Relaxed surfaces of BaIrGe3 (I4mm)

Miller indices refer to the conventional cell with roughly a = 4.6 Å, c = 10.2 Å. A slab's termination, or an adsorbate's site, needn't be the most stable one. Unless it was free, the lattice is the bulk crystal's, which may come from another functional.

A (001) slab (4 Ba, 12 Ge and 4 Ir atoms), relaxed in r2SCAN with the first 6 atoms held:
20
Lattice="6.4558 0 0 0 6.4558 0 0 0 26.0301" pbc="T T F"
Ir 0 0 11.463
Ir 3.228 3.228 11.463
Ba 3.228 0 13.015
Ba 0 3.228 13.015
Ge 0 0 13.918
Ge 3.228 3.228 13.918
Ba 0 0 7.958
Ge 3.228 0 9.025
Ge 0 3.228 9.025
Ge 1.622 1.622 10.439
Ge 4.834 1.622 10.439
Ge 1.622 4.834 10.439
Ge 4.834 4.834 10.439
Ge 1.546 1.546 15.56
Ge 4.909 1.546 15.56
Ge 1.546 4.909 15.56
Ge 4.909 4.909 15.56
Ir 3.228 0 16.442
Ir 0 3.228 16.442
Ba 3.228 3.228 17.949

A (001) slab with C added as an adsorbate (4 Ba, 1 C, 12 Ge and 4 Ir atoms), relaxed in r2SCAN with the first 13 atoms held:
21
Lattice="6.4558 0 0 0 6.4558 0 0 0 26.0301" pbc="T T F"
Ba 0 0 6.708
Ge 3.228 0 7.775
Ge 0 3.228 7.775
Ge 1.622 1.622 9.189
Ge 4.834 1.622 9.189
Ge 1.622 4.834 9.189
Ge 4.834 4.834 9.189
Ir 0 0 10.213
Ir 3.228 3.228 10.213
Ba 3.228 0 11.765
Ba 0 3.228 11.765
Ge 0 0 12.668
Ge 3.228 3.228 12.668
Ge 1.558 1.538 14.343
Ge 4.899 1.54 14.34
Ge 1.557 4.922 14.343
Ge 4.898 4.918 14.339
Ir 3.23 0.001 15.153
Ir 0 3.23 15.408
Ba 3.227 3.214 16.871
C 6.443 3.227 17.133

A (001) slab with C added as an adsorbate (4 Ba, 1 C, 12 Ge and 4 Ir atoms), relaxed in r2SCAN with the first 13 atoms held:
21
Lattice="6.4558 0 0 0 6.4558 0 0 0 26.0301" pbc="T T F"
Ba 0 0 6.708
Ge 3.228 0 7.775
Ge 0 3.228 7.775
Ge 1.622 1.622 9.189
Ge 4.834 1.622 9.189
Ge 1.622 4.834 9.189
Ge 4.834 4.834 9.189
Ir 0 0 10.213
Ir 3.228 3.228 10.213
Ba 3.228 0 11.765
Ba 0 3.228 11.765
Ge 0 0 12.668
Ge 3.228 3.228 12.668
Ge 4.811 4.811 13.848
Ge 1.379 1.379 14.433
Ge 5.002 1.459 14.665
Ge 1.459 5.002 14.665
Ir 6.089 3.513 15.447
Ir 3.513 6.089 15.447
C 4.8 4.8 16.046
Ba 2.863 2.863 16.878

A (001) slab with O added as an adsorbate (4 Ba, 12 Ge, 4 Ir and 1 O atoms), relaxed in r2SCAN with the first 13 atoms held:
21
Lattice="6.4558 0 0 0 6.4558 0 0 0 26.0301" pbc="T T F"
Ba 3.228 3.228 6.831
Ir 3.228 0 8.338
Ir 0 3.228 8.338
Ge 1.546 1.546 9.22
Ge 4.909 1.546 9.22
Ge 1.546 4.909 9.22
Ge 4.909 4.909 9.22
Ge 0 0 10.862
Ge 3.228 3.228 10.862
Ba 3.228 0 11.765
Ba 0 3.228 11.765
Ir 0 0 13.318
Ir 3.228 3.228 13.318
Ge 1.669 1.563 14.285
Ge 4.787 1.563 14.285
Ge 1.691 4.93 14.379
Ge 4.764 4.93 14.379
Ge 6.453 3.273 15.702
Ge 3.227 0.099 15.819
Ba 0 0.253 17.054
O 6.455 2.709 17.345

A (001) slab with O added as an adsorbate (4 Ba, 12 Ge, 4 Ir and 1 O atoms), relaxed in r2SCAN with the first 13 atoms held:
21
Lattice="6.4558 0 0 0 6.4558 0 0 0 26.0301" pbc="T T F"
Ba 0 0 6.708
Ge 3.228 0 7.775
Ge 0 3.228 7.775
Ge 1.622 1.622 9.189
Ge 4.834 1.622 9.189
Ge 1.622 4.834 9.189
Ge 4.834 4.834 9.189
Ir 0 0 10.213
Ir 3.228 3.228 10.213
Ba 3.228 0 11.765
Ba 0 3.228 11.765
Ge 0 0 12.668
Ge 3.228 3.228 12.668
Ge 1.626 1.507 14.319
Ge 4.83 1.507 14.319
Ge 1.586 4.863 14.258
Ge 4.869 4.863 14.258
Ir 0 3.176 15.089
Ir 3.228 6.389 15.413
Ba 3.228 3.37 16.949
O 3.228 5.742 17.19

A (001) slab with O added as an adsorbate (4 Ba, 12 Ge, 4 Ir and 1 O atoms), relaxed in r2SCAN with the first 13 atoms held:
21
Lattice="6.4558 0 0 0 6.4558 0 0 0 26.0301" pbc="T T F"
Ba 3.228 3.228 6.831
Ir 3.228 0 8.338
Ir 0 3.228 8.338
Ge 1.546 1.546 9.22
Ge 4.909 1.546 9.22
Ge 1.546 4.909 9.22
Ge 4.909 4.909 9.22
Ge 0 0 10.862
Ge 3.228 3.228 10.862
Ba 3.228 0 11.765
Ba 0 3.228 11.765
Ir 0 0 13.318
Ir 3.228 3.228 13.318
Ge 1.681 1.542 14.333
Ge 4.776 1.543 14.333
Ge 1.681 4.913 14.333
Ge 4.776 4.913 14.333
Ge 6.454 3.228 15.704
Ge 3.228 0 15.829
Ba 0 0 17.017
O 0 3.228 17.416
